Relaxed surfaces of YZn3Pt12 (Im-3m)

Miller indices refer to the conventional cell with roughly a = 7.9 Å. A slab's termination, or an adsorbate's site, needn't be the most stable one. Unless it was free, the lattice is the bulk crystal's, which may come from another functional.

A (111) slab with H added as an adsorbate (1 H, 48 Pt, 4 Y and 12 Zn atoms), relaxed in RPBE with the first 32 atoms held:
65
Lattice="11.3379 0 0 5.669 9.8189 0 0 0 22.3407" pbc="T T F"
Y 0 0 6.214
Zn 5.669 0.067 6.402
Pt 4.214 2.433 6.41
Pt 7.124 2.433 6.41
Zn 2.893 4.876 6.402
Zn 8.445 4.876 6.402
Pt 5.669 4.953 6.41
Pt 11.338 4.92 6.529
Pt 9.93 7.359 6.529
Pt 12.746 7.359 6.529
Pt 9.931 2.557 6.565
Pt 12.745 2.557 6.565
Pt 7.18 7.322 6.565
Pt 15.496 7.322 6.565
Pt 8.587 9.759 6.565
Pt 14.089 9.759 6.565
Y 5.669 3.273 8.708
Pt 9.876 5.702 8.73
Pt 12.8 5.702 8.73
Pt 11.338 8.234 8.73
Pt 1.405 0.811 8.782
Pt 4.223 0.795 8.815
Pt 7.115 0.795 8.815
Pt 9.933 0.811 8.782
Pt 2.8 3.259 8.815
Pt 8.538 3.259 8.815
Zn 11.338 3.289 8.787
Pt 4.246 5.764 8.815
Pt 7.092 5.764 8.815
Pt 5.669 8.197 8.782
Zn 8.518 8.174 8.787
Zn 14.158 8.174 8.787
Zn 2.855 1.648 11.046
Zn 8.483 1.648 11.046
Pt 9.92 4.055 11.025
Pt 12.756 4.055 11.025
Zn 5.669 6.523 11.046
Pt 8.472 6.563 11.025
Pt 14.204 6.563 11.025
Pt 9.89 9.019 11.025
Pt 12.786 9.019 11.025
Pt 5.669 1.584 11.111
Pt 11.338 1.621 11.051
Pt 4.206 4.118 11.111
Pt 7.132 4.118 11.111
Pt 7.072 9.009 11.051
Pt 15.603 9.009 11.051
Y 11.338 6.546 11.166
Pt 2.911 0.062 13.259
Pt 8.426 0.062 13.259
Pt 1.51 2.49 13.259
Pt 4.261 2.46 13.309
Pt 7.077 2.46 13.309
Pt 9.828 2.49 13.259
Pt 5.669 4.899 13.309
Pt 4.267 7.266 13.259
Pt 7.071 7.266 13.259
Zn 8.556 4.94 13.427
Zn 14.12 4.94 13.427
Zn 11.338 9.758 13.427
Pt 11.338 4.84 13.496
Pt 9.861 7.399 13.496
Pt 12.815 7.399 13.496
Y 0 0 13.634
H 11.338 6.546 14.283

A (111) slab with H added as an adsorbate (1 H, 48 Pt, 4 Y and 12 Zn atoms), relaxed in RPBE with the first 32 atoms held:
65
Lattice="11.3379 0 0 5.669 9.8189 0 0 0 22.3407" pbc="T T F"
Y 0 0 6.214
Zn 5.669 0.067 6.402
Pt 4.214 2.433 6.41
Pt 7.124 2.433 6.41
Zn 2.893 4.876 6.402
Zn 8.445 4.876 6.402
Pt 5.669 4.953 6.41
Pt 11.338 4.92 6.529
Pt 9.93 7.359 6.529
Pt 12.746 7.359 6.529
Pt 9.931 2.557 6.565
Pt 12.745 2.557 6.565
Pt 7.18 7.322 6.565
Pt 15.496 7.322 6.565
Pt 8.587 9.759 6.565
Pt 14.089 9.759 6.565
Y 5.669 3.273 8.708
Pt 9.876 5.702 8.73
Pt 12.8 5.702 8.73
Pt 11.338 8.234 8.73
Pt 1.405 0.811 8.782
Pt 4.223 0.795 8.815
Pt 7.115 0.795 8.815
Pt 9.933 0.811 8.782
Pt 2.8 3.259 8.815
Pt 8.538 3.259 8.815
Zn 11.338 3.289 8.787
Pt 4.246 5.764 8.815
Pt 7.092 5.764 8.815
Pt 5.669 8.197 8.782
Zn 8.518 8.174 8.787
Zn 14.158 8.174 8.787
Zn 2.852 1.641 11.048
Pt 9.911 4.042 11.048
Pt 12.762 4.049 11.021
Zn 5.674 6.529 11.048
Pt 8.479 6.553 11.017
Pt 14.213 6.561 11.021
Pt 9.903 9.018 11.017
Pt 12.793 9.034 11.048
Pt 5.67 1.588 11.111
Zn 8.501 1.638 11.079
Pt 11.336 1.619 11.06
Pt 4.208 4.117 11.103
Pt 7.129 4.115 11.111
Y 11.345 6.542 11.118
Pt 7.083 9.003 11.056
Pt 15.604 9.011 11.06
Pt 8.423 0.047 13.328
Pt 2.945 0.063 13.263
Pt 1.522 2.495 13.265
Pt 4.257 2.473 13.307
Pt 7.06 2.47 13.313
Pt 9.84 2.501 13.328
Pt 5.656 4.895 13.307
Pt 7.087 7.237 13.263
Pt 4.269 7.253 13.265
Zn 8.568 4.931 13.434
Pt 11.338 4.866 13.41
Zn 14.105 4.948 13.44
Pt 9.888 7.383 13.413
Pt 12.793 7.386 13.41
Zn 11.351 9.752 13.434
Y 5.707 9.797 13.606
H 9.29 1.183 14.432

A (111) slab with H added as an adsorbate (1 H, 48 Pt, 4 Y and 12 Zn atoms), relaxed in RPBE with the first 32 atoms held:
65
Lattice="11.3379 0 0 5.669 9.8189 0 0 0 22.3407" pbc="T T F"
Y 0 0 6.214
Zn 5.669 0.067 6.402
Pt 4.214 2.433 6.41
Pt 7.124 2.433 6.41
Zn 2.893 4.876 6.402
Zn 8.445 4.876 6.402
Pt 5.669 4.953 6.41
Pt 11.338 4.92 6.529
Pt 9.93 7.359 6.529
Pt 12.746 7.359 6.529
Pt 9.931 2.557 6.565
Pt 12.745 2.557 6.565
Pt 7.18 7.322 6.565
Pt 15.496 7.322 6.565
Pt 8.587 9.759 6.565
Pt 14.089 9.759 6.565
Y 5.669 3.273 8.708
Pt 9.876 5.702 8.73
Pt 12.8 5.702 8.73
Pt 11.338 8.234 8.73
Pt 1.405 0.811 8.782
Pt 4.223 0.795 8.815
Pt 7.115 0.795 8.815
Pt 9.933 0.811 8.782
Pt 2.8 3.259 8.815
Pt 8.538 3.259 8.815
Zn 11.338 3.289 8.787
Pt 4.246 5.764 8.815
Pt 7.092 5.764 8.815
Pt 5.669 8.197 8.782
Zn 8.518 8.174 8.787
Zn 14.158 8.174 8.787
Zn 2.846 1.638 11.048
Pt 12.747 4.038 11.02
Pt 8.469 6.546 11.021
Pt 14.202 6.552 11.022
Pt 9.889 9.013 11.017
Pt 12.778 9.013 11.024
Pt 5.666 1.579 11.11
Zn 8.49 1.64 11.061
Pt 11.321 1.614 11.062
Pt 9.882 4.013 11.068
Pt 4.202 4.115 11.107
Pt 7.114 4.11 11.119
Zn 5.665 6.525 11.052
Y 11.33 6.528 11.119
Pt 7.071 9.006 11.061
Pt 15.597 9.003 11.057
Pt 8.388 0.042 13.267
Pt 2.924 0.053 13.265
Pt 7.055 2.44 13.314
Pt 1.53 2.494 13.262
Pt 4.26 2.462 13.305
Pt 5.654 4.893 13.316
Pt 7.075 7.24 13.268
Pt 4.259 7.255 13.269
Pt 9.837 2.478 13.356
Zn 8.558 4.925 13.434
Pt 11.339 4.864 13.412
Zn 14.108 4.942 13.444
Pt 9.874 7.372 13.418
Pt 12.784 7.37 13.414
Zn 11.33 9.737 13.44
Y 5.674 9.811 13.621
H 9.704 1.823 14.827

A (111) slab with OH added as an adsorbate (1 H, 1 O, 48 Pt, 4 Y and 12 Zn atoms), relaxed in RPBE with the first 32 atoms held:
66
Lattice="11.3379 0 0 5.669 9.8189 0 0 0 22.3407" pbc="T T F"
Y 0 0 6.214
Zn 5.669 0.067 6.402
Pt 4.214 2.433 6.41
Pt 7.124 2.433 6.41
Zn 2.893 4.876 6.402
Zn 8.445 4.876 6.402
Pt 5.669 4.953 6.41
Pt 11.338 4.92 6.529
Pt 9.93 7.359 6.529
Pt 12.746 7.359 6.529
Pt 9.931 2.557 6.565
Pt 12.745 2.557 6.565
Pt 7.18 7.322 6.565
Pt 15.496 7.322 6.565
Pt 8.587 9.759 6.565
Pt 14.089 9.759 6.565
Y 5.669 3.273 8.708
Pt 9.876 5.702 8.73
Pt 12.8 5.702 8.73
Pt 11.338 8.234 8.73
Pt 1.405 0.811 8.782
Pt 4.223 0.795 8.815
Pt 7.115 0.795 8.815
Pt 9.933 0.811 8.782
Pt 2.8 3.259 8.815
Pt 8.538 3.259 8.815
Zn 11.338 3.289 8.787
Pt 4.246 5.764 8.815
Pt 7.092 5.764 8.815
Pt 5.669 8.197 8.782
Zn 8.518 8.174 8.787
Zn 14.158 8.174 8.787
Zn 2.847 1.643 11.043
Zn 8.491 1.643 11.043
Pt 9.917 4.052 11.018
Pt 12.759 4.052 11.018
Zn 5.669 6.53 11.043
Pt 8.469 6.56 11.018
Pt 14.207 6.56 11.018
Pt 9.89 9.022 11.018
Pt 12.786 9.022 11.018
Pt 5.669 1.584 11.107
Pt 11.338 1.61 11.069
Pt 4.207 4.116 11.107
Pt 7.131 4.116 11.107
Y 11.338 6.545 11.128
Pt 7.065 9.012 11.067
Pt 15.611 9.012 11.067
Pt 2.93 0.063 13.247
Pt 8.408 0.063 13.247
Pt 1.521 2.505 13.248
Pt 9.817 2.505 13.248
Pt 4.259 7.249 13.247
Pt 7.079 7.249 13.247
Pt 4.267 2.462 13.304
Pt 7.071 2.462 13.304
Pt 5.669 4.892 13.304
Zn 8.568 4.946 13.445
Pt 11.338 4.863 13.42
Zn 14.108 4.946 13.445
Pt 9.882 7.387 13.42
Pt 12.794 7.387 13.42
Zn 11.338 9.745 13.445
Y 5.669 9.818 14.038
O 11.338 0.003 16.048
H 11.338 0.01 17.011

A (111) slab with OH added as an adsorbate (1 H, 1 O, 48 Pt, 4 Y and 12 Zn atoms), relaxed in RPBE with the first 32 atoms held:
66
Lattice="11.3379 0 0 5.669 9.8189 0 0 0 22.3407" pbc="T T F"
Y 0 0 6.214
Zn 5.669 0.067 6.402
Pt 4.214 2.433 6.41
Pt 7.124 2.433 6.41
Zn 2.893 4.876 6.402
Zn 8.445 4.876 6.402
Pt 5.669 4.953 6.41
Pt 11.338 4.92 6.529
Pt 9.93 7.359 6.529
Pt 12.746 7.359 6.529
Pt 9.931 2.557 6.565
Pt 12.745 2.557 6.565
Pt 7.18 7.322 6.565
Pt 15.496 7.322 6.565
Pt 8.587 9.759 6.565
Pt 14.089 9.759 6.565
Y 5.669 3.273 8.708
Pt 9.876 5.702 8.73
Pt 12.8 5.702 8.73
Pt 11.338 8.234 8.73
Pt 1.405 0.811 8.782
Pt 4.223 0.795 8.815
Pt 7.115 0.795 8.815
Pt 9.933 0.811 8.782
Pt 2.8 3.259 8.815
Pt 8.538 3.259 8.815
Zn 11.338 3.289 8.787
Pt 4.246 5.764 8.815
Pt 7.092 5.764 8.815
Pt 5.669 8.197 8.782
Zn 8.518 8.174 8.787
Zn 14.158 8.174 8.787
Zn 8.476 1.641 11.038
Pt 9.92 4.054 11.012
Pt 8.47 6.56 11.021
Pt 14.209 6.56 11.022
Pt 9.9 9.017 11.005
Pt 12.787 9.015 11.017
Zn 2.83 1.649 11.06
Pt 5.669 1.581 11.106
Pt 11.332 1.618 11.06
Pt 12.804 4.021 11.079
Pt 4.231 4.131 11.109
Pt 7.125 4.121 11.109
Zn 5.671 6.538 11.053
Y 11.346 6.535 11.119
Pt 7.066 9.013 11.06
Pt 15.602 9.01 11.059
Pt 2.986 0.041 13.217
Pt 9.752 2.52 13.225
Pt 8.406 0.06 13.262
Pt 4.258 2.475 13.289
Pt 7.038 2.46 13.315
Pt 12.794 2.557 13.305
Pt 5.677 4.914 13.324
Pt 4.257 7.263 13.271
Pt 7.072 7.274 13.263
Pt 11.283 4.895 13.417
Zn 14.113 4.954 13.436
Pt 9.889 7.374 13.419
Pt 12.792 7.381 13.426
Zn 11.354 9.745 13.448
Zn 8.538 4.96 13.459
Y 11.351 0.04 13.749
O 1.047 1.312 15.202
H 1.794 1.366 15.814

A (111) slab with OH added as an adsorbate (1 H, 1 O, 48 Pt, 4 Y and 12 Zn atoms), relaxed in RPBE with the first 32 atoms held:
66
Lattice="11.3379 0 0 5.669 9.8189 0 0 0 22.3407" pbc="T T F"
Y 0 0 6.214
Zn 5.669 0.067 6.402
Pt 4.214 2.433 6.41
Pt 7.124 2.433 6.41
Zn 2.893 4.876 6.402
Zn 8.445 4.876 6.402
Pt 5.669 4.953 6.41
Pt 11.338 4.92 6.529
Pt 9.93 7.359 6.529
Pt 12.746 7.359 6.529
Pt 9.931 2.557 6.565
Pt 12.745 2.557 6.565
Pt 7.18 7.322 6.565
Pt 15.496 7.322 6.565
Pt 8.587 9.759 6.565
Pt 14.089 9.759 6.565
Y 5.669 3.273 8.708
Pt 9.876 5.702 8.73
Pt 12.8 5.702 8.73
Pt 11.338 8.234 8.73
Pt 1.405 0.811 8.782
Pt 4.223 0.795 8.815
Pt 7.115 0.795 8.815
Pt 9.933 0.811 8.782
Pt 2.8 3.259 8.815
Pt 8.538 3.259 8.815
Zn 11.338 3.289 8.787
Pt 4.246 5.764 8.815
Pt 7.092 5.764 8.815
Pt 5.669 8.197 8.782
Zn 8.518 8.174 8.787
Zn 14.158 8.174 8.787
Zn 8.491 1.643 11.046
Pt 12.787 4.043 11.046
Pt 9.917 4.054 11.019
Zn 5.668 6.532 11.046
Pt 8.47 6.562 11.019
Pt 14.204 6.565 11.019
Pt 12.787 9.019 11.019
Pt 9.894 9.053 11.047
Zn 2.839 1.639 11.055
Pt 5.689 1.59 11.106
Pt 11.335 1.617 11.059
Pt 4.221 4.132 11.106
Pt 7.127 4.115 11.107
Y 11.338 6.546 11.12
Pt 7.068 9.008 11.059
Pt 15.602 9.008 11.057
Pt 7.068 7.234 13.25
Pt 2.981 0.021 13.255
Pt 8.412 0.06 13.267
Pt 4.283 2.473 13.278
Pt 7.076 2.465 13.321
Pt 9.799 2.504 13.25
Pt 1.509 2.572 13.254
Pt 5.672 4.895 13.321
Pt 4.257 7.256 13.267
Pt 11.304 4.887 13.42
Zn 14.116 4.962 13.442
Pt 9.884 7.346 13.42
Pt 12.791 7.385 13.426
Zn 11.354 9.744 13.442
Zn 8.552 4.938 13.461
Y 0.019 0.011 13.708
O 1.494 0.863 15.074
H 2.028 1.171 15.819

A (111) slab (48 Pt, 4 Y and 12 Zn atoms), relaxed in RPBE with the first 32 atoms held:
64
Lattice="11.3379 0 0 5.669 9.8189 0 0 0 22.3407" pbc="T T F"
Y 0 0 6.214
Zn 5.669 0.067 6.402
Pt 4.214 2.433 6.41
Pt 7.124 2.433 6.41
Zn 2.893 4.876 6.402
Zn 8.445 4.876 6.402
Pt 5.669 4.953 6.41
Pt 11.338 4.92 6.529
Pt 9.93 7.359 6.529
Pt 12.746 7.359 6.529
Pt 9.931 2.557 6.565
Pt 12.745 2.557 6.565
Pt 7.18 7.322 6.565
Pt 15.496 7.322 6.565
Pt 8.587 9.759 6.565
Pt 14.089 9.759 6.565
Y 5.669 3.273 8.708
Pt 9.876 5.702 8.73
Pt 12.8 5.702 8.73
Pt 11.338 8.234 8.73
Pt 1.405 0.811 8.782
Pt 4.223 0.795 8.815
Pt 7.115 0.795 8.815
Pt 9.933 0.811 8.782
Pt 2.8 3.259 8.815
Pt 8.538 3.259 8.815
Zn 11.338 3.289 8.787
Pt 4.246 5.764 8.815
Pt 7.092 5.764 8.815
Pt 5.669 8.197 8.782
Zn 8.518 8.174 8.787
Zn 14.158 8.174 8.787
Pt 9.915 4.053 11.025
Pt 12.76 4.053 11.025
Pt 8.469 6.558 11.026
Pt 14.207 6.558 11.026
Pt 9.891 9.023 11.026
Pt 12.785 9.023 11.026
Zn 2.853 1.647 11.053
Pt 5.669 1.586 11.114
Zn 8.485 1.647 11.053
Pt 11.338 1.62 11.057
Pt 4.208 4.115 11.114
Pt 7.13 4.115 11.114
Zn 5.669 6.523 11.053
Y 11.338 6.545 11.126
Pt 7.073 9.007 11.056
Pt 15.602 9.007 11.056
Pt 2.916 0.06 13.271
Pt 8.422 0.06 13.271
Pt 1.511 2.494 13.271
Pt 4.262 2.459 13.317
Pt 7.076 2.459 13.317
Pt 9.827 2.494 13.271
Pt 5.669 4.897 13.317
Pt 4.263 7.263 13.271
Pt 7.075 7.263 13.271
Zn 8.564 4.944 13.438
Pt 11.338 4.866 13.422
Zn 14.111 4.944 13.438
Pt 9.884 7.385 13.423
Pt 12.792 7.385 13.423
Zn 11.338 9.749 13.438
Y 5.669 9.818 13.632
